Relaxed structures: In0.875Ga0.125As/Al0.25Ga0.75As0.125Sb0.875 on InP(001)

Each layer is strained to the substrate's lattice, and an alloy is one quasirandom cell.

A superlattice of the two layers (Al6As27Ga21In21Sb21), relaxed in r2SCAN:
96
Lattice="8.3226 0 0 0 8.3226 0 0 0 37.2557" pbc="T T T"
In 0.006 0.086 0.68
In -0.001 4.079 0.676
In 4.155 0.007 0.814
Ga 4.159 4.144 0.78
As 2.149 4.127 2.209
As 6.171 4.138 2.196
As 2.041 0.034 2.32
As 6.281 0.023 2.298
In 2.068 6.216 3.804
In 6.255 6.217 3.798
In 2.093 2.109 3.9
In 6.23 2.106 3.853
As 8.299 2.092 5.448
As 4.165 6.24 5.363
As 8.319 6.228 5.394
As 4.187 2.082 5.462
In 4.189 4.197 6.984
In 8.296 4.184 7.003
In 4.186 8.285 6.986
In 8.294 8.298 7.004
As 2.087 4.164 8.512
As 2.094 8.32 8.536
As 6.237 4.263 8.613
As 6.223 8.217 8.637
In 2.108 2.097 10.089
In 6.223 2.094 10.089
In 2.102 6.227 10.09
Ga 6.225 6.223 10.098
As 8.227 6.24 11.52
As 0.005 2.077 11.618
As 4.258 6.15 11.605
As 4.166 2.177 11.702
Ga 4.185 4.187 13.118
In 8.308 4.189 13.138
In 4.184 8.299 13.125
In 8.303 8.29 13.137
As 2.192 4.198 14.58
As 6.139 4.175 14.616
As 2.088 8.296 14.673
As 6.237 8.313 14.718
In 2.114 2.106 16.175
In 6.213 2.109 16.219
In 2.131 6.224 16.248
In 6.197 6.217 16.254
As 0.012 2.099 17.76
As 4.154 2.083 17.826
As 0.003 6.228 17.787
As 4.164 6.244 17.907
Al 8.313 0.007 19.1
Al 0.006 4.158 19.117
Ga 4.169 0.037 19.235
Ga 4.16 4.128 19.221
Sb 2.04 0.029 20.746
Sb 6.275 4.136 20.749
Sb 6.282 0.029 20.79
Sb 2.053 4.136 20.754
Ga 2.08 6.244 22.265
Ga 6.243 6.217 22.304
Ga 1.991 2.083 22.369
Ga 6.342 2.112 22.4
As 0.022 2.119 23.863
Sb 4.151 2.099 23.863
Sb 0.019 6.227 23.852
Sb 4.142 6.222 23.857
Al 0.006 0.117 25.288
Ga 4.165 0.001 25.39
Ga 0.074 4.084 25.388
Ga 4.062 4.156 25.469
Sb 2.066 0.014 26.912
Sb 6.264 0.014 26.921
As 2.053 4.136 26.902
Sb 6.248 4.146 26.927
Ga 2.084 2.172 28.402
Al 2.071 6.126 28.371
Ga 6.237 2.078 28.505
Ga 6.25 6.242 28.485
Sb 0.026 2.087 30.023
Sb 4.135 2.102 30.026
Sb 0.027 6.233 30.022
Sb 4.138 6.222 30.034
Ga 4.131 0.018 31.599
Ga 4.165 4.145 31.635
Al 8.318 4.163 31.613
Al 0.025 8.319 31.618
Sb 2.095 0.017 33.235
Sb 6.223 0.021 33.184
Sb 2.076 4.139 33.199
Sb 6.245 4.139 33.205
Ga 6.197 6.24 34.737
Ga 2.016 2.096 34.836
Ga 6.305 2.082 34.824
Ga 2.121 6.223 34.75
As 8.32 2.079 36.235
Sb 8.319 6.246 36.232
Sb 4.163 2.151 36.353
Sb 4.161 6.165 36.371
